Relaxed point defects in Zn2SnO4 (Imma)

Each is one defect in a periodic cell, named by the atoms that it adds and removes. Nearby atoms may have rearranged, and its site needn't be the most stable one. Unless it was free, the lattice is the bulk crystal's, which may come from another functional.

One interstitial Na atom (NaO104Sn26Zn52, charge +1), relaxed in r2SCAN:
183
Lattice="-8.9934 9.3523 -4.3371 2.9978 3.1174 13.0112 5.9956 12.4697 0" pbc="T T T"
Sn -2.995 21.811 -4.333
Zn -6.012 14.005 -3.133
O -2.999 12.232 -2.372
O -3.002 9.418 -2.325
O -2.986 15.633 -2.264
O -2.989 18.562 -2.295
Zn -4.52 10.85 -2.206
Zn -7.504 10.9 -2.165
Zn -1.464 17.15 -2.221
Zn -4.566 17.165 -2.203
O -5.986 12.345 -2.054
O -6.004 9.434 -2.042
O 0.009 15.699 -2.048
O 0.009 18.593 -2.045
Zn -2.983 13.822 -1.386
Zn -2.991 7.778 -1.231
Zn -2.995 20.238 -1.214
O -4.705 17.13 -0.106
Sn -0.004 3.107 -0.004
O -1.4 4.668 -0.018
O 1.39 4.666 -0.017
Sn -0.005 6.232 -0.004
O -4.582 7.797 0.023
O -1.409 7.789 0.002
O 1.384 7.799 0.006
Sn -5.996 9.349 -0.004
Sn -0.016 9.355 -0.002
O -7.388 10.906 -0.011
O -4.592 10.905 -0.022
O -1.42 10.918 -0.021
O 1.378 10.918 -0.017
O 4.597 10.902 -0.005
Sn -5.983 12.468 -0.02
Sn -0.023 12.469 -0.013
O -4.578 14.04 -0.044
O 1.414 14.004 0.001
O 4.597 14.018 0.01
O -1.418 14.059 -0.028
Sn 0.084 15.575 -0.019
O -1.346 17.134 0.044
O 1.435 17.155 -0.017
Sn 0.041 18.718 -0.018
O -1.388 20.249 0.018
Na -3.086 15.759 0.063
Zn -2.968 4.676 1.228
Zn -3.008 10.916 1.22
Zn 2.983 10.922 1.201
Zn -2.244 17.32 1.802
O -0.003 3.003 2.034
O -0.032 6.337 2.031
O -5.989 9.243 2.041
O -0.032 9.256 2.03
O -5.993 12.566 2.019
O -0.004 12.576 2.027
O 5.999 12.553 2.042
O 0.01 15.492 2.029
O -0.067 18.751 2.034
Zn -4.51 7.787 2.184
Zn -1.523 7.798 2.154
Zn 1.463 7.81 2.158
Zn -4.53 14.021 2.181
Zn -1.461 14.003 2.207
Zn 1.517 14.013 2.17
Zn 4.502 14.015 2.167
Zn -1.496 20.338 2.196
O -3.03 6.336 2.304
O 2.941 6.32 2.252
O -3.015 9.253 2.293
O 2.952 9.272 2.271
O -3.009 12.607 2.287
O 3.001 12.575 2.29
O -2.917 15.537 2.307
O 2.996 15.484 2.303
O -2.987 18.927 2.392
Zn -0.013 4.671 3.096
Zn -6.004 10.916 3.117
Zn -0.001 10.905 3.116
Zn 0.116 17.122 3.172
O 1.583 4.65 4.331
O -1.592 4.678 4.342
Sn -2.98 6.242 4.345
Sn 2.911 6.239 4.296
O -1.607 7.802 4.318
O 1.539 7.805 4.311
Sn 2.989 9.345 4.321
Sn -3.01 9.352 4.329
O -4.406 10.915 4.335
O -1.61 10.915 4.329
O 1.594 10.913 4.335
O 4.398 10.902 4.342
Sn -3.006 12.469 4.332
Sn 3.007 12.458 4.327
O -4.399 14.043 4.31
O -1.601 14.031 4.331
O 1.607 14.027 4.319
O 4.409 14.017 4.324
Sn 3.025 15.574 4.344
O -1.609 17.174 4.282
O 1.588 20.251 4.325
Sn -3.001 15.589 4.361
O 1.631 17.14 4.378
Sn -3.019 18.757 4.424
O -1.6 20.291 4.377
Zn 0.012 14.005 5.543
Zn -0.019 7.797 5.556
Zn 6.004 14.035 5.555
Zn 0.008 20.259 5.578
O 3.012 6.116 6.344
O -3.009 9.453 6.366
O 2.997 9.454 6.364
O -3.01 12.363 6.364
O 2.992 12.363 6.365
O -2.984 15.698 6.386
O 3.01 15.688 6.379
O -2.991 18.595 6.433
O 3.005 18.602 6.381
Zn 1.497 4.667 6.496
Zn -4.504 10.908 6.502
Zn -1.508 10.903 6.495
Zn 1.494 10.899 6.485
Zn 4.468 10.927 6.519
Zn -1.493 17.149 6.517
Zn 1.522 17.146 6.523
Zn 4.505 17.147 6.506
O 0.007 6.127 6.626
O -0.011 9.454 6.624
O -0.006 12.348 6.612
O -5.996 12.363 6.637
O 0.001 15.692 6.588
O 5.999 15.693 6.635
O 0.001 18.585 6.647
O 0 21.921 6.645
O 5.98 12.391 6.654
Zn 3.021 7.79 7.427
Zn -3.011 14.014 7.45
Zn 3.015 14.018 7.443
Zn 3.003 20.267 7.448
O -1.405 10.891 8.649
O 1.403 10.897 8.647
Sn -0.002 12.443 8.649
O -1.404 13.998 8.644
O 1.402 13.998 8.642
Sn 0.001 15.543 8.611
O 1.409 4.672 8.656
Sn 0.013 6.233 8.662
O -1.395 7.786 8.674
O 1.414 7.787 8.665
O 4.612 7.807 8.687
Sn 0.008 9.342 8.658
O -4.595 10.898 8.665
O 4.578 10.939 8.696
Sn 5.987 12.49 8.693
O -4.597 14.02 8.684
O 4.589 14.042 8.695
O 7.398 14.035 8.686
Sn 5.999 15.59 8.673
O -1.388 17.112 8.678
O 1.393 17.118 8.675
O 4.601 17.149 8.661
Sn -0.004 18.68 8.691
O -1.396 20.244 8.7
O 1.396 20.24 8.683
Sn -0.001 21.814 8.677
Zn 2.993 4.668 9.894
Zn -2.994 10.904 9.875
Zn 2.971 10.906 9.901
Zn 3.012 17.141 9.881
O 0.008 6.333 10.703
O 0.009 9.239 10.698
O 5.991 12.584 10.733
O 5.997 15.483 10.71
Zn -1.477 7.794 10.821
Zn 1.51 7.786 10.827
Zn 1.516 13.973 10.803
Zn 4.494 14.038 10.85
Zn 7.497 14.03 10.846
Zn 4.491 7.781 10.855
O 3.002 6.327 10.968
O 3 9.242 10.969
O 2.996 12.57 10.971
O 2.975 15.487 10.964
Zn 5.988 10.933 11.822
Zn 6.021 17.141 11.776

One interstitial B atom (BO48Sn12Zn24, charge +3), loosely relaxed in r2SCAN:
85
Lattice="5.9956 0 -8.6742 5.9956 0 8.6742 2.9978 -9.3523 4.3371" pbc="T T T"
Zn 7.446 -4.676 -6.389
Zn 6.059 -1.511 -5.515
O 4.365 -1.638 -4.429
O 7.667 -4.677 -4.315
O 7.636 -1.563 -4.295
Zn 6.069 -4.679 -3.084
O 3.032 -0.169 -2.352
O 9.028 -9.228 -2.262
O 9.065 -6.331 -2.286
O 9.064 -3.024 -2.286
O 9.029 -0.125 -2.262
Zn 7.539 -7.785 -2.166
Zn 4.532 -1.608 -2.185
Zn 7.539 -1.569 -2.167
O 6.006 -0.123 -2.075
O 6.082 -6.305 -1.977
O 6.084 -3.051 -1.978
Zn 9.21 -4.678 -1.304
O 4.718 -4.676 -0.079
O 7.417 -7.821 0
O 10.636 -7.787 0.035
O 10.635 -1.567 0.039
O 1.444 -1.545 0.026
O 4.624 -1.543 -0.026
O 7.419 -1.535 0
Sn 6.046 -6.287 0.052
O 10.659 -4.677 0.074
Sn 6.046 -3.064 0.051
O 7.639 -4.677 0.325
Zn 9.019 -7.884 1.136
Zn 9.018 -1.471 1.141
Zn 3.04 -1.503 1.223
B 8.422 -4.678 1.515
Zn 4.05 -4.675 1.737
O 5.844 -6.215 2.055
O 12.015 -6.165 2.098
O 8.833 -5.888 2.108
O 8.836 -3.47 2.108
O 12.016 -3.187 2.097
O 5.847 -3.137 2.053
O 2.944 -6.166 2.309
Zn 10.751 -4.674 2.328
O 2.944 -3.185 2.309
Zn 5.967 -7.915 3.096
Zn 6.169 -4.675 3.136
Zn 5.966 -1.44 3.096
Zn 12.052 -7.841 3.159
O 10.359 -7.718 4.246
Sn 8.997 -9.32 4.292
O 7.603 -7.747 4.251
Sn 3.061 -6.25 4.348
Sn 8.954 -6.218 4.33
O 10.36 -4.677 4.297
Sn 3.061 -3.103 4.348
Sn 8.953 -3.138 4.333
O 7.601 -1.609 4.251
Sn 8.996 -0.038 4.294
Sn 3.034 -9.351 4.373
O 4.441 -7.801 4.366
O 13.631 -7.789 4.379
O 4.508 -4.676 4.364
O 4.442 -1.553 4.37
Sn 3.035 -0.003 4.372
O 7.557 -4.677 4.45
Zn 5.954 -4.677 5.845
O 9.028 -9.186 6.322
O 9.022 -6.328 6.357
O 9.023 -3.026 6.358
Zn 4.542 -7.815 6.537
Zn 7.538 -7.796 6.548
Zn 10.527 -7.747 6.489
Zn 7.536 -1.558 6.548
Zn 4.54 -1.54 6.541
O 12.001 -9.231 6.602
O 6.05 -9.236 6.67
O 6.038 -6.371 6.705
O 6.038 -2.984 6.706
O 6.048 -0.119 6.67
Zn 8.982 -4.678 7.409
O 10.621 -7.811 8.649
O 7.442 -7.808 8.702
Sn 6.064 -6.257 8.737
O 7.455 -4.677 8.738
Sn 6.064 -3.097 8.736
Zn 9.037 -7.851 9.9

One interstitial B atom (BO48Sn12Zn24, charge +1), loosely relaxed in r2SCAN:
85
Lattice="5.9956 0 -8.6742 5.9956 0 8.6742 2.9978 -9.3523 4.3371" pbc="T T T"
Zn 6.021 -1.528 -5.548
O 7.576 -4.692 -4.36
O 4.4 -1.524 -4.351
Sn 8.942 -3.109 -4.286
O 7.6 -1.502 -4.294
Zn 5.94 -4.648 -3.215
O 9.028 -9.222 -2.308
O 9.035 -6.366 -2.343
O 2.985 -0.141 -2.265
O 8.967 -0.082 -2.31
Zn 7.548 -7.736 -2.181
O 8.966 -3.072 -2.24
O 5.93 -3.005 -2.175
O 6.01 -6.316 -2.106
Zn 4.453 -1.611 -2.149
Zn 7.51 -1.631 -2.114
Zn 10.463 -1.546 -2.134
O 6.002 -0.272 -1.942
Zn 9.034 -4.766 -1.201
Sn 5.745 -5.91 -0.153
O 10.697 -7.812 -0.1
O 10.6 -4.672 0.023
Sn 5.968 -3.122 -0.039
Sn 11.97 -3.096 0.005
O 4.587 -1.563 0.008
O 1.382 -1.546 -0.032
O 10.584 -1.521 -0.011
Sn 6.076 -9.254 0.067
O 4.167 -4.668 0.075
O 7.423 -1.528 0.061
Sn 6 -0.031 0.069
O 7.635 -7.802 0.338
O 7.842 -5.433 0.259
Zn 9.416 -8.272 1.204
B 7.769 -6.543 1.2
Zn 2.977 -1.537 1.195
Zn 9.015 -1.48 1.249
O 6.452 -6.318 1.914
O 11.935 -6.131 2.037
O 11.911 -3.181 2.045
O 8.907 -6.494 2.139
Zn 10.437 -4.649 2.089
Zn 4.242 -4.457 2.084
Zn 13.381 -4.648 2.214
O 5.756 -3.124 2.16
O 3.04 -6.093 2.286
Zn 7.237 -4.343 2.266
O 8.922 -3.227 2.255
O 2.808 -3.123 2.356
Zn 12.007 -7.789 3.13
Zn 6.021 -7.876 3.158
Zn 5.986 -1.476 3.203
O 7.578 -4.683 4.245
O 10.327 -4.717 4.185
Sn 3.008 -9.326 4.322
O 4.426 -7.779 4.309
O 10.374 -7.785 4.314
O 13.604 -7.773 4.331
Sn 8.946 -6.27 4.268
Sn 3.021 -6.223 4.306
O 4.379 -4.644 4.294
Sn 9.007 -3.074 4.295
O 7.637 -1.482 4.317
Sn 3.087 -0.008 4.316
O 7.593 -7.83 4.366
O 4.397 -1.583 4.414
Zn 5.966 -4.648 5.53
O 9.004 -6.316 6.308
O 8.934 -3.024 6.311
O 9.044 -9.198 6.433
Zn 4.564 -7.801 6.448
Zn 7.529 -7.753 6.519
Zn 10.531 -7.783 6.466
Zn 7.45 -1.551 6.451
O 6.067 -9.24 6.617
O 6.024 -6.301 6.622
O 5.97 -3.003 6.631
O 5.987 -0.077 6.615
O 12.09 -9.151 6.704
Zn 8.794 -4.669 7.362
O 7.447 -7.763 8.668
O 10.699 -7.682 8.692
Sn 6.021 -6.214 8.668
O 7.339 -4.643 8.715
Zn 9.036 -7.758 9.891

One interstitial B atom (BO48Sn12Zn24, charge +2, atomic moments summing to 0.7 μB), loosely relaxed in r2SCAN:
85
Lattice="5.9956 0 -8.6742 5.9956 0 8.6742 2.9978 -9.3523 4.3371" pbc="T T T"
Zn 6.049 -1.537 -5.569
O 7.603 -4.693 -4.376
Sn 8.971 -3.111 -4.308
O 4.442 -1.528 -4.319
O 7.601 -1.535 -4.293
Zn 5.992 -4.691 -3.225
O 9.015 -9.218 -2.295
O 9.011 -6.347 -2.326
O 8.998 -3.063 -2.265
O 3.018 -0.122 -2.284
O 8.986 -0.1 -2.309
Zn 7.542 -7.752 -2.206
Zn 4.498 -1.608 -2.153
O 5.987 -6.358 -2.13
Zn 7.553 -1.62 -2.115
Zn 10.488 -1.56 -2.148
O 6.037 -3.128 -2.009
O 6.017 -0.257 -2.002
Zn 9.021 -4.735 -1.209
Sn 5.681 -6.168 -0.174
O 10.658 -7.813 -0.083
Sn 6.032 -9.324 0.045
O 10.59 -4.678 0.017
O 4.479 -4.597 0.042
Sn 5.942 -3.065 0.01
Sn 11.988 -3.103 -0.001
O 1.394 -1.548 -0.021
O 4.57 -1.535 -0.016
O 10.585 -1.543 -0.003
Sn 5.988 -0.009 0.017
O 7.402 -1.581 0.054
O 7.54 -5.125 0.244
O 7.504 -7.569 0.264
Zn 9.302 -8.159 1.186
B 7.644 -6.35 1.201
Zn 2.967 -1.525 1.211
Zn 9.031 -1.523 1.244
O 6.336 -6.243 1.938
O 11.929 -6.123 2.03
O 11.941 -3.195 2.037
O 8.809 -6.343 2.064
Zn 10.458 -4.634 2.098
Zn 4.297 -4.53 2.118
O 5.803 -3.136 2.056
Zn 13.412 -4.658 2.2
O 3.053 -6.109 2.266
O 2.875 -3.155 2.323
O 8.942 -3.231 2.294
Zn 7.257 -4.311 2.41
Zn 12.021 -7.792 3.096
Zn 6.001 -7.872 3.167
Zn 5.986 -1.462 3.199
O 10.362 -4.722 4.208
Sn 3 -9.345 4.334
O 4.416 -7.789 4.321
O 7.601 -7.799 4.34
O 10.361 -7.779 4.261
O 13.603 -7.777 4.322
Sn 3.026 -6.236 4.309
Sn 8.955 -6.248 4.303
O 4.408 -4.66 4.27
O 7.596 -4.671 4.326
Sn 9.05 -3.089 4.342
O 7.632 -1.544 4.332
Sn 3.055 -0.014 4.318
O 4.406 -1.579 4.384
Zn 5.95 -4.66 5.572
O 9.036 -6.329 6.349
O 9.029 -9.225 6.384
Zn 10.523 -7.851 6.402
O 9.014 -3.016 6.361
Zn 4.55 -7.797 6.457
Zn 7.528 -7.762 6.527
Zn 7.484 -1.558 6.496
O 6.052 -9.234 6.621
O 6.019 -6.319 6.625
O 6.001 -3.01 6.636
O 5.997 -0.112 6.634
O 12.084 -9.183 6.693
Zn 8.87 -4.668 7.394
O 7.416 -7.777 8.668
O 10.567 -7.825 8.68
Sn 6.014 -6.223 8.663
O 7.387 -4.662 8.703
Zn 8.949 -7.81 9.931

One interstitial S atom (O48SSn12Zn24, charge -2), loosely relaxed in r2SCAN:
85
Lattice="5.9956 0 -8.6742 5.9956 0 8.6742 2.9978 -9.3523 4.3371" pbc="T T T"
O 5.961 -0.026 -6.677
Zn 5.982 -1.586 -5.561
O 7.583 -4.692 -4.353
O 4.413 -1.569 -4.319
O 7.551 -1.496 -4.344
Sn 8.898 -3.072 -4.181
Zn 6.041 -4.654 -3.103
Zn 7.439 -7.922 -2.323
O 8.906 -6.54 -2.27
O 2.974 -0.116 -2.313
Zn 7.394 -1.331 -2.199
Zn 10.417 -7.872 -2.121
O 5.968 -6.361 -2.13
O 5.934 -2.971 -2.072
O 8.774 -2.686 -2.148
Zn 4.45 -1.536 -2.113
Zn 10.442 -1.547 -2.14
O 5.911 -0.023 -2.006
Zn 9.099 -4.631 -1.42
O 7.473 -7.999 -0.291
O 7.481 -4.63 -0.167
Sn 6.179 -6.275 -0.141
Sn 6.091 -3.113 -0.065
O 10.572 -7.797 0.01
Sn 11.978 -6.251 0.014
O 4.684 -4.728 -0.008
O 10.61 -4.668 -0.027
O 1.424 -1.615 -0.013
O 4.602 -1.576 0.019
O 10.592 -1.606 -0.012
O 7.38 -1.487 -0.005
Zn 8.81 -7.681 1.209
Zn 8.975 -1.606 1.189
Zn 2.986 -1.549 1.238
O 6.877 -6.578 1.662
Zn 4.283 -4.564 1.925
O 6.084 -3.197 1.945
O 12.001 -9.343 2.022
O 11.991 -6.118 2.031
O 12.004 -3.237 2.03
Zn 7.517 -4.73 2.19
Zn 10.514 -4.637 2.153
O 2.86 -6.16 2.268
Zn 13.441 -4.707 2.252
O 9.004 -3.23 2.298
O 9.222 -6.112 2.369
O 2.97 -3.185 2.403
Zn 6.033 -7.784 3.117
Zn 12.011 -7.737 3.136
Zn 5.991 -1.605 3.112
S 5.371 -5.591 3.544
O 13.624 -7.807 4.292
O 7.603 -1.584 4.336
Sn 8.993 -0.023 4.311
Sn 8.973 -9.336 4.388
O 4.405 -8.016 4.414
O 7.646 -7.771 4.391
O 10.431 -7.823 4.398
Sn 3.151 -6.231 4.381
Sn 9.1 -6.225 4.371
O 7.776 -4.651 4.398
O 10.486 -4.641 4.355
Sn 9.061 -3.111 4.354
O 4.381 -1.568 4.353
O 3.973 -4.487 5.416
Zn 5.993 -4.678 5.595
O 8.947 -9.254 6.427
O 9.025 -6.341 6.409
O 9.01 -3.009 6.409
Zn 7.468 -7.76 6.497
Zn 7.487 -1.565 6.484
O 5.988 -9.254 6.643
O 11.9 -9.314 6.596
Zn 10.455 -7.824 6.557
O 6.03 -2.987 6.64
O 5.977 -0.138 6.599
O 5.999 -6.364 6.674
Zn 9.008 -4.679 7.454
O 7.411 -7.793 8.65
Sn 5.982 -0.054 8.645
Sn 6.006 -9.331 8.673
O 10.64 -7.772 8.677
O 7.424 -4.694 8.689
Sn 6.029 -3.149 8.66
Zn 8.993 -7.798 9.893

One interstitial S atom (O48SSn12Zn24), loosely relaxed in r2SCAN:
85
Lattice="5.9956 0 -8.6742 5.9956 0 8.6742 2.9978 -9.3523 4.3371" pbc="T T T"
Zn 7.508 -4.659 -6.485
Zn 5.96 -1.525 -5.482
O 7.812 -1.689 -4.88
Sn 8.981 -9.348 -4.29
Sn 8.967 -6.233 -4.313
O 7.609 -4.654 -4.331
O 4.333 -1.545 -4.298
Sn 8.844 -0.012 -4.293
O 6.704 -0.618 -3.221
Zn 6.005 -4.615 -3.103
O 8.968 -9.218 -2.264
O 8.987 -6.324 -2.276
O 9.059 -3.066 -2.348
O 2.86 -0.079 -2.264
O 9.05 -0.109 -2.25
Zn 7.464 -7.772 -2.178
O 5.975 -6.279 -2.049
Zn 7.701 -1.759 -1.954
Zn 4.324 -1.65 -2.006
O 5.965 -2.986 -1.95
Zn 9.008 -4.677 -1.206
O 7.346 -7.708 -0.085
O 10.58 -7.669 -0.058
Sn 5.967 -9.322 0.042
Sn 5.954 -6.192 -0.017
O 4.571 -4.663 0.026
O 7.389 -4.651 0.023
O 10.583 -4.663 0.03
Sn 11.969 -3.095 0.033
O 1.388 -1.55 0.049
O 7.402 -1.55 0.035
O 10.57 -1.546 0.008
Sn 5.952 -3.107 0.079
O 4.581 -1.537 0.108
Zn 8.966 -7.214 0.924
Zn 9.03 -1.515 1.282
Zn 2.928 -1.554 1.375
O 6.025 -6.132 2.034
S 8.735 -9.148 2.086
O 11.984 -6.114 2.069
O 6.01 -3.204 2.097
O 11.986 -3.206 2.062
Zn 4.52 -4.765 2.191
Zn 7.484 -4.601 2.205
Zn 10.536 -4.594 2.237
O 3.11 -3.341 2.22
O 2.982 -6.166 2.328
O 9.009 -5.937 2.34
O 8.989 -3.158 2.33
Zn 11.988 -7.78 3.135
Zn 5.96 -7.775 3.153
Zn 5.981 -1.546 3.19
O 4.434 -4.721 4.34
Sn 3.093 -3.146 4.264
O 4.38 -7.78 4.379
O 7.601 -7.763 4.356
O 13.57 -7.788 4.379
O 10.408 -7.748 4.418
Sn 8.994 -6.204 4.372
O 7.589 -4.654 4.361
O 10.383 -4.632 4.387
Sn 8.964 -3.092 4.362
O 4.408 -1.533 4.385
O 7.567 -1.541 4.394
Sn 9.013 -9.34 4.508
Zn 6.008 -4.659 5.586
O 8.974 -6.326 6.413
O 8.932 -3.029 6.416
O 9.01 -9.217 6.493
Zn 4.524 -7.75 6.488
Zn 10.501 -7.734 6.547
Zn 4.551 -1.519 6.466
Zn 7.441 -1.543 6.539
Zn 7.49 -7.765 6.59
O 6.021 -9.158 6.655
O 11.964 -9.216 6.677
O 6.022 -6.287 6.66
O 5.987 -3 6.668
O 5.987 -0.083 6.688
Zn 8.959 -4.68 7.495
O 7.342 -7.81 8.72
O 10.564 -7.759 8.688
Sn 6.029 -6.201 8.699
O 7.391 -4.644 8.719
Zn 8.947 -7.81 9.913

One interstitial S atom (O48SSn12Zn24, charge +2), loosely relaxed in r2SCAN:
85
Lattice="5.9956 0 -8.6742 5.9956 0 8.6742 2.9978 -9.3523 4.3371" pbc="T T T"
Sn 6.022 -0.003 -8.595
Zn 7.519 -4.686 -6.437
Zn 6.027 -1.581 -5.505
Sn 9.02 -6.228 -4.256
O 7.615 -4.679 -4.269
Sn 9.005 -3.12 -4.272
O 4.379 -1.557 -4.32
O 7.608 -1.542 -4.258
Zn 5.987 -4.574 -3.125
Zn 7.008 -7.798 -2.488
O 3.025 -0.14 -2.319
O 9.032 -9.22 -2.202
O 9.032 -6.359 -2.199
O 9.016 -3.014 -2.233
O 9.004 -0.105 -2.248
O 5.842 -6.223 -2.077
Zn 4.407 -1.616 -2.123
Zn 7.568 -1.564 -2.116
Zn 10.514 -1.551 -2.098
O 5.984 -2.897 -2.041
Zn 9.026 -4.647 -1.163
Zn 9.005 -7.787 -0.725
O 7.135 -7.795 -0.382
O 10.781 -7.794 -0.126
Sn 5.905 -6.191 -0.029
O 7.376 -4.678 0.016
O 4.568 -4.615 0.043
Sn 5.991 -3.103 0.005
O 4.604 -1.521 -0.023
O 7.379 -1.546 -0.017
O 10.608 -4.693 0.08
Sn 12.004 -3.118 0.064
O 1.416 -1.555 0.054
O 10.615 -1.555 0.068
Sn 6.006 -0.005 0.189
Zn 8.983 -1.663 1.208
Zn 3.017 -1.613 1.254
S 8.508 -7.793 1.806
O 6.024 -6.097 2.017
O 5.969 -3.192 2.043
O 12.003 -6.128 2.087
O 12.016 -3.219 2.103
Zn 4.485 -4.67 2.215
Zn 10.571 -4.668 2.221
Zn 7.407 -4.621 2.212
O 8.983 -3.339 2.295
O 8.84 -0.016 2.261
O 9.143 -9.161 2.435
O 9.144 -6.424 2.436
O 3.019 -6.124 2.383
O 3.008 -3.227 2.368
Zn 6.133 -7.793 3.065
Zn 11.919 -7.791 3.125
Zn 5.966 -1.615 3.203
O 4.442 -7.792 4.327
O 13.604 -7.792 4.346
O 7.604 -4.715 4.315
O 10.379 -4.689 4.322
Sn 8.99 -3.132 4.341
Sn 8.904 -0.046 4.31
O 4.416 -4.679 4.392
O 4.418 -1.585 4.435
O 7.567 -1.621 4.383
Sn 3.061 -0.019 4.382
O 7.61 -7.794 4.517
O 10.406 -7.795 4.505
Sn 9.006 -6.231 4.526
Zn 6.017 -4.625 5.591
Zn 4.945 -7.797 6.22
O 8.966 -3.044 6.379
O 8.988 -9.285 6.528
O 8.99 -6.305 6.527
Zn 7.479 -1.566 6.55
O 6.117 -9.32 6.666
Zn 7.593 -7.794 6.683
Zn 10.387 -7.797 6.654
O 6.115 -6.269 6.664
O 6.005 -3.01 6.705
O 6.015 -0.112 6.719
Zn 8.964 -4.622 7.535
O 7.445 -7.794 8.75
O 10.54 -7.795 8.73
Sn 6.059 -6.216 8.716
O 7.418 -4.652 8.77
Zn 8.99 -7.793 10.013

One interstitial S atom (O48SSn12Zn24, charge +4), loosely relaxed in r2SCAN:
85
Lattice="5.9956 0 -8.6742 5.9956 0 8.6742 2.9978 -9.3523 4.3371" pbc="T T T"
O 5.667 -0.002 -6.715
Zn 6.019 -2.156 -5.064
O 7.62 -4.646 -4.331
O 7.616 -1.568 -4.263
O 4.355 -1.576 -4.208
Zn 5.994 -4.696 -3.127
O 9.106 -6.28 -2.304
O 9.047 -2.978 -2.277
O 9.021 -0.085 -2.294
Zn 7.566 -7.472 -2.177
O 2.946 -0.082 -2.197
O 5.965 -6.364 -2.053
O 5.963 -3.016 -2.11
Zn 4.466 -1.545 -2.098
Zn 7.528 -1.547 -2.138
O 5.975 -0.1 -2.064
Zn 9.035 -4.596 -1.166
O 7.384 -7.84 -0.106
O 10.575 -7.744 -0.059
Sn 5.918 -3.134 -0.09
O 7.33 -1.573 -0.092
Sn 11.94 -9.303 0.004
Sn 5.997 -6.235 -0.001
O 4.585 -4.7 0.02
O 7.373 -4.676 -0.027
O 1.328 -1.47 0.043
O 4.565 -1.547 -0.001
Sn 6.001 -9.338 0.146
O 10.634 -4.614 0.05
O 10.557 -1.323 0.3
Zn 9.019 -7.808 1.197
Zn 3.008 -1.528 1.255
Zn 7.97 -1.929 1.644
S 10.519 -1.045 1.84
O 5.996 -6.125 2.021
O 6.137 -3.106 1.978
O 12.03 -6.148 2.058
O 12.057 -3.299 2.074
O 9.243 -0.195 2.082
Zn 7.499 -4.761 2.168
Zn 10.507 -4.751 2.181
Zn 1.575 -4.726 2.168
Zn 4.531 -4.632 2.161
O 8.992 -6.168 2.296
O 3.066 -6.141 2.29
O 3.047 -3.201 2.315
O 9.001 -3.314 2.38
Zn 12 -7.795 3.141
Zn 6.092 -7.731 3.14
Zn 5.869 -1.488 3.171
Sn 3.157 -9.169 4.115
O 7.633 -1.518 4.24
Sn 8.98 -9.338 4.3
Sn 3.059 -6.151 4.319
Sn 9 -6.229 4.332
O 7.57 -4.69 4.345
O 10.404 -4.666 4.339
O 4.458 -4.62 4.312
O 4.365 -1.501 4.345
O 7.608 -7.787 4.398
O 10.409 -7.79 4.374
O 4.492 -7.709 4.4
O 13.677 -7.746 4.359
Sn 8.958 -3.17 4.413
Sn 3.036 -3.1 4.357
Zn 6.009 -4.615 5.588
O 9.127 -9.267 6.354
O 8.983 -6.305 6.373
O 8.933 -2.996 6.428
Zn 4.503 -1.516 6.405
Zn 7.519 -7.769 6.522
Zn 10.416 -7.682 6.498
Zn 4.663 -7.604 6.471
Zn 7.494 -1.582 6.516
O 6.001 -0.097 6.507
O 5.935 -9.195 6.633
O 6.077 -6.235 6.674
O 5.949 -2.919 6.716
Zn 8.992 -4.68 7.462
O 7.397 -7.788 8.627
O 10.623 -7.839 8.574
Sn 6.022 -6.212 8.707
O 7.452 -4.67 8.719
Sn 6.097 -3.144 8.72
Zn 8.986 -7.731 9.799

One interstitial S atom (O48SSn12Zn24, charge -1, atomic moments summing to 0.8 μB), loosely relaxed in r2SCAN:
85
Lattice="5.9956 0 -8.6742 5.9956 0 8.6742 2.9978 -9.3523 4.3371" pbc="T T T"
Zn 5.99 -1.579 -5.56
O 7.591 -4.698 -4.351
O 4.421 -1.549 -4.317
O 7.56 -1.509 -4.327
Sn 3.006 0 -4.346
Sn 8.908 -3.076 -4.227
Zn 6.027 -4.668 -3.119
O 8.958 -9.338 -2.314
Zn 7.464 -7.875 -2.258
O 8.933 -6.476 -2.28
O 2.986 -0.133 -2.304
O 9.006 -0.041 -2.311
O 8.833 -2.812 -2.173
Zn 10.465 -1.57 -2.154
Zn 7.437 -1.41 -2.175
Zn 10.444 -7.855 -2.14
O 5.979 -6.355 -2.11
O 5.965 -2.99 -2.069
Zn 4.48 -1.544 -2.129
O 5.949 -0.049 -2.015
Zn 9.096 -4.662 -1.403
O 7.464 -7.901 -0.166
Sn 6.111 -6.259 -0.113
O 7.458 -4.656 -0.096
Sn 6.079 -3.108 -0.057
O 10.591 -7.803 -0.007
O 4.653 -4.705 -0.015
O 10.61 -4.678 -0.034
O 1.413 -1.599 0
O 4.607 -1.568 0.008
O 10.584 -1.606 -0.007
O 7.401 -1.5 -0.014
Sn 11.957 -0.059 -0.009
Zn 8.936 -7.742 1.198
Zn 8.984 -1.577 1.208
Zn 2.99 -1.535 1.222
O 6.562 -6.475 1.792
Zn 4.246 -4.537 1.907
O 11.957 -6.137 2.029
O 6.072 -3.18 1.951
O 11.989 -3.24 2.04
Zn 7.539 -4.674 2.141
Zn 10.489 -4.662 2.141
O 2.849 -6.159 2.264
O 9.106 -6.118 2.321
Zn 13.408 -4.712 2.252
O 9.014 -3.216 2.299
O 2.943 -3.174 2.376
Zn 12.009 -7.769 3.13
Zn 6.005 -1.589 3.122
Zn 6.013 -7.877 3.177
S 5.373 -5.551 3.525
O 13.61 -7.806 4.315
Sn 3.104 -6.252 4.348
Sn 9.067 -6.226 4.348
O 10.472 -4.661 4.326
O 7.618 -1.572 4.34
Sn 8.99 -9.341 4.375
O 4.386 -7.995 4.406
O 7.634 -7.786 4.382
O 10.418 -7.808 4.37
O 7.764 -4.635 4.41
Sn 9.072 -3.105 4.352
O 4.386 -1.571 4.35
O 4.09 -4.503 5.214
Zn 6.091 -4.67 5.628
O 8.974 -9.255 6.412
O 9.021 -6.341 6.39
O 9.023 -3.007 6.404
Zn 7.489 -7.78 6.503
Zn 10.469 -7.814 6.535
Zn 7.495 -1.564 6.496
O 5.997 -9.253 6.642
O 11.944 -9.28 6.619
O 5.98 -0.134 6.617
O 6.013 -6.366 6.662
O 6.035 -2.987 6.653
Zn 8.996 -4.679 7.438
Sn 6.015 -9.343 8.673
O 7.411 -7.799 8.655
O 10.62 -7.78 8.667
Sn 6 -6.248 8.679
O 7.419 -4.69 8.69
Sn 6.023 -3.141 8.675
Zn 8.993 -7.814 9.891
